Relaxed structures from a DFT study of SiF3CH3 adsorbed on Si-terminated hexagonal MoSi2(10-11)

They can include metastable forms and reference structures, such as a clean host or a free molecule. Learned potentials proposed many of the starting structures, and made any amorphous part.

A slab (CF3H3Mo18Si43), relaxed in rev-vdW-DF2 with the first 27 atoms held:
68
Lattice="10.3614 0 0 -1.1248 10.3002 0 0 0 25" pbc="T T F"
Si 4.466 0.665 6
Si 9.451 2.389 6.018
Si 7.545 4.098 6
Si 2.169 5.822 6.018
Si 0.262 7.532 6
Si 5.248 9.255 6.018
Si 1.502 1.751 6.596
Si 4.58 5.184 6.596
Si 7.659 8.617 6.596
Si 7.383 1.099 7.139
Mo 5.476 2.832 7.148
Si 0.1 4.532 7.139
Mo 8.555 6.265 7.148
Si 3.179 7.965 7.139
Mo 1.273 9.699 7.148
Mo 9.818 0.487 7.717
Mo 2.536 3.92 7.717
Mo 5.614 7.354 7.717
Si 3.408 1.566 8.296
Mo 8.417 3.292 8.287
Si 6.487 4.999 8.296
Mo 1.134 6.726 8.287
Si -0.796 8.433 8.296
Mo 4.213 10.159 8.287
Si 0.491 2.657 8.839
Si 3.57 6.09 8.839
Si 6.649 9.524 8.839
Si 1.391 0.373 9.374
Si 6.364 2.104 9.431
Si 4.47 3.806 9.373
Si 9.444 5.538 9.429
Si 7.549 7.24 9.373
Si 2.161 8.972 9.431
Si 8.768 1.481 10.085
Si 1.487 4.913 10.082
Si 4.565 8.348 10.086
Mo 2.343 2.557 10.477
Mo 5.421 5.992 10.478
Mo 8.5 9.425 10.479
Si 4.274 0.84 10.591
Si 7.354 4.274 10.588
Si 0.071 7.708 10.588
Mo 6.703 0.192 11.182
Mo 9.783 3.626 11.18
Mo 2.5 7.057 11.181
Mo 5.26 3.054 11.614
Mo 8.338 6.487 11.611
Mo 1.055 9.922 11.615
Si 0.316 1.282 11.834
Si 3.394 4.713 11.833
Si 6.476 8.147 11.833
Si 7.66 2.408 12.233
Si 0.377 5.839 12.226
Si 3.454 9.273 12.233
Si 8.777 0.021 12.83
Si 3.226 1.741 12.826
Si 1.491 3.452 12.828
Si 6.306 5.166 12.819
Si 4.575 6.886 12.829
Si 9.386 8.604 12.823
H 7.735 6.92 15.233
F 8.634 3.934 15.349
F 0.183 5.635 15.464
Si 9.181 5.189 16.168
C 7.969 6.561 16.245
H 7.035 6.226 16.719
H 8.375 7.399 16.829
F 9.573 4.653 17.614

A slab (CF3H3Mo18Si43), relaxed in rev-vdW-DF2 with the first 27 atoms held:
68
Lattice="10.3614 0 0 -1.1248 10.3002 0 0 0 25" pbc="T T F"
Si 4.466 0.665 6
Si 9.451 2.389 6.018
Si 7.545 4.098 6
Si 2.169 5.822 6.018
Si 0.262 7.532 6
Si 5.248 9.255 6.018
Si 1.502 1.751 6.596
Si 4.58 5.184 6.596
Si 7.659 8.617 6.596
Si 7.383 1.099 7.139
Mo 5.476 2.832 7.148
Si 0.1 4.532 7.139
Mo 8.555 6.265 7.148
Si 3.179 7.965 7.139
Mo 1.273 9.699 7.148
Mo 9.818 0.487 7.717
Mo 2.536 3.92 7.717
Mo 5.614 7.354 7.717
Si 3.408 1.566 8.296
Mo 8.417 3.292 8.287
Si 6.487 4.999 8.296
Mo 1.134 6.726 8.287
Si -0.796 8.433 8.296
Mo 4.213 10.159 8.287
Si 0.491 2.657 8.839
Si 3.57 6.09 8.839
Si 6.649 9.524 8.839
Si 1.391 0.373 9.373
Si 6.365 2.105 9.429
Si 4.47 3.806 9.373
Si 9.443 5.538 9.431
Si 7.549 7.24 9.374
Si 2.161 8.971 9.431
Si 8.77 1.479 10.082
Si 1.486 4.915 10.086
Si 4.565 8.348 10.085
Mo 2.342 2.559 10.478
Mo 5.421 5.992 10.479
Mo 8.501 9.424 10.477
Si 4.275 0.84 10.588
Si 7.354 4.275 10.588
Si 0.071 7.707 10.591
Mo 6.704 0.193 11.18
Mo 9.782 3.624 11.181
Mo 2.499 7.059 11.182
Mo 5.259 3.054 11.611
Mo 8.338 6.488 11.615
Mo 1.056 9.921 11.614
Si 0.315 1.279 11.832
Si 3.397 4.714 11.833
Si 6.474 8.149 11.834
Si 7.659 2.405 12.226
Si 0.376 5.84 12.233
Si 3.456 9.275 12.233
Si 8.773 0.019 12.829
Si 3.227 1.733 12.819
Si 1.497 3.453 12.829
Si 6.307 5.17 12.823
Si 4.573 6.888 12.831
Si 9.384 8.608 12.826
H 4.659 3.492 15.234
F 5.562 0.506 15.355
F 7.468 2.211 15.46
Si 6.109 1.764 16.169
C 4.894 3.133 16.247
H 3.96 2.796 16.719
H 5.297 3.972 16.831
F 6.506 1.233 17.616

A slab (CF3H3Mo18Si43), relaxed in rev-vdW-DF2 with the first 27 atoms held:
68
Lattice="10.3614 0 0 -1.1248 10.3002 0 0 0 25" pbc="T T F"
Si 4.466 0.665 6
Si 9.451 2.389 6.018
Si 7.545 4.098 6
Si 2.169 5.822 6.018
Si 0.262 7.532 6
Si 5.248 9.255 6.018
Si 1.502 1.751 6.596
Si 4.58 5.184 6.596
Si 7.659 8.617 6.596
Si 7.383 1.099 7.139
Mo 5.476 2.832 7.148
Si 0.1 4.532 7.139
Mo 8.555 6.265 7.148
Si 3.179 7.965 7.139
Mo 1.273 9.699 7.148
Mo 9.818 0.487 7.717
Mo 2.536 3.92 7.717
Mo 5.614 7.354 7.717
Si 3.408 1.566 8.296
Mo 8.417 3.292 8.287
Si 6.487 4.999 8.296
Mo 1.134 6.726 8.287
Si -0.796 8.433 8.296
Mo 4.213 10.159 8.287
Si 0.491 2.657 8.839
Si 3.57 6.09 8.839
Si 6.649 9.524 8.839
Si 1.391 0.373 9.373
Si 6.365 2.105 9.431
Si 4.47 3.806 9.374
Si 9.443 5.538 9.431
Si 7.549 7.239 9.373
Si 2.16 8.972 9.43
Si 8.768 1.482 10.085
Si 1.485 4.915 10.085
Si 4.565 8.346 10.082
Mo 2.342 2.559 10.478
Mo 5.422 5.991 10.478
Mo 8.501 9.424 10.476
Si 4.274 0.843 10.588
Si 7.353 4.273 10.59
Si 0.071 7.707 10.591
Mo 6.703 0.191 11.179
Mo 9.781 3.626 11.181
Mo 2.5 7.059 11.183
Mo 5.259 3.054 11.615
Mo 8.338 6.488 11.616
Mo 1.055 9.922 11.612
Si 0.321 1.284 11.832
Si 3.395 4.712 11.831
Si 6.474 8.148 11.829
Si 7.658 2.406 12.236
Si 0.376 5.839 12.234
Si 3.454 9.276 12.226
Si 8.78 0.027 12.818
Si 3.228 1.733 12.828
Si 1.495 3.451 12.83
Si 6.306 5.17 12.826
Si 4.57 6.883 12.823
Si 9.384 8.608 12.825
H 6.505 8.278 15.208
F 3.701 9.59 15.418
F 6.758 0.966 15.496
C 6.232 8.577 16.231
Si 5.038 9.968 16.205
H 5.796 7.706 16.739
H 7.151 8.867 16.761
F 5.721 0.105 17.669

A slab (CF3H3Mo18Si43), relaxed in rev-vdW-DF2 with the first 27 atoms held:
68
Lattice="10.3614 0 0 -1.1248 10.3002 0 0 0 25" pbc="T T F"
Si 4.466 0.665 6
Si 9.451 2.389 6.018
Si 7.545 4.098 6
Si 2.169 5.822 6.018
Si 0.262 7.532 6
Si 5.248 9.255 6.018
Si 1.502 1.751 6.596
Si 4.58 5.184 6.596
Si 7.659 8.617 6.596
Si 7.383 1.099 7.139
Mo 5.476 2.832 7.148
Si 0.1 4.532 7.139
Mo 8.555 6.265 7.148
Si 3.179 7.965 7.139
Mo 1.273 9.699 7.148
Mo 9.818 0.487 7.717
Mo 2.536 3.92 7.717
Mo 5.614 7.354 7.717
Si 3.408 1.566 8.296
Mo 8.417 3.292 8.287
Si 6.487 4.999 8.296
Mo 1.134 6.726 8.287
Si -0.796 8.433 8.296
Mo 4.213 10.159 8.287
Si 0.491 2.657 8.839
Si 3.57 6.09 8.839
Si 6.649 9.524 8.839
Si 1.392 0.373 9.373
Si 6.365 2.105 9.429
Si 4.47 3.806 9.373
Si 9.443 5.538 9.431
Si 7.549 7.24 9.374
Si 2.161 8.971 9.431
Si 8.77 1.479 10.082
Si 1.486 4.915 10.085
Si 4.565 8.348 10.085
Mo 2.342 2.558 10.478
Mo 5.421 5.992 10.479
Mo 8.501 9.424 10.477
Si 4.275 0.84 10.588
Si 7.354 4.275 10.588
Si 0.071 7.707 10.591
Mo 6.704 0.193 11.18
Mo 9.782 3.624 11.181
Mo 2.499 7.059 11.182
Mo 5.26 3.054 11.612
Mo 8.338 6.488 11.615
Mo 1.056 9.921 11.614
Si 0.316 1.279 11.832
Si 3.397 4.714 11.833
Si 6.474 8.148 11.834
Si 7.66 2.405 12.226
Si 0.376 5.84 12.233
Si 3.456 9.274 12.233
Si 8.773 0.018 12.828
Si 3.227 1.733 12.819
Si 1.496 3.453 12.829
Si 6.307 5.17 12.823
Si 4.573 6.888 12.831
Si 9.384 8.608 12.826
H 4.673 3.458 15.242
F 5.572 0.473 15.343
F 7.483 2.172 15.466
Si 6.12 1.723 16.168
C 4.909 3.095 16.253
H 3.975 2.759 16.726
H 5.316 3.931 16.84
F 6.512 1.18 17.612

A slab (CF3H3Mo18Si43), relaxed in rev-vdW-DF2 with the first 27 atoms held:
68
Lattice="10.3614 0 0 -1.1248 10.3002 0 0 0 25" pbc="T T F"
Si 4.466 0.665 6
Si 9.451 2.389 6.018
Si 7.545 4.098 6
Si 2.169 5.822 6.018
Si 0.262 7.532 6
Si 5.248 9.255 6.018
Si 1.502 1.751 6.596
Si 4.58 5.184 6.596
Si 7.659 8.617 6.596
Si 7.383 1.099 7.139
Mo 5.476 2.832 7.148
Si 0.1 4.532 7.139
Mo 8.555 6.265 7.148
Si 3.179 7.965 7.139
Mo 1.273 9.699 7.148
Mo 9.818 0.487 7.717
Mo 2.536 3.92 7.717
Mo 5.614 7.354 7.717
Si 3.408 1.566 8.296
Mo 8.417 3.292 8.287
Si 6.487 4.999 8.296
Mo 1.134 6.726 8.287
Si -0.796 8.433 8.296
Mo 4.213 10.159 8.287
Si 0.491 2.657 8.839
Si 3.57 6.09 8.839
Si 6.649 9.524 8.839
Si 1.392 0.373 9.373
Si 6.364 2.105 9.43
Si 4.47 3.806 9.373
Si 9.443 5.539 9.431
Si 7.549 7.24 9.374
Si 2.161 8.971 9.43
Si 8.768 1.481 10.085
Si 1.486 4.915 10.085
Si 4.566 8.347 10.084
Mo 2.343 2.559 10.478
Mo 5.421 5.99 10.476
Mo 8.5 9.426 10.477
Si 4.275 0.842 10.588
Si 7.353 4.275 10.59
Si 0.07 7.708 10.591
Mo 6.704 0.19 11.182
Mo 9.782 3.626 11.181
Mo 2.5 7.06 11.183
Mo 5.259 3.054 11.614
Mo 8.337 6.489 11.616
Mo 1.055 9.921 11.612
Si 0.319 1.282 11.83
Si 3.397 4.715 11.831
Si 6.473 8.147 11.835
Si 7.661 2.409 12.227
Si 0.376 5.842 12.234
Si 3.456 9.274 12.229
Si 8.78 0.02 12.826
Si 3.222 1.735 12.824
Si 1.495 3.455 12.829
Si 6.303 5.175 12.828
Si 4.571 6.886 12.827
Si 9.386 8.606 12.828
H 6.001 1.553 14.848
F 3.419 9.233 15.505
F 5.964 9.008 15.6
C 6.02 1.326 15.925
Si 4.731 9.822 16.2
H 6.966 1.698 16.344
H 5.191 1.868 16.401
F 4.638 9.452 17.744
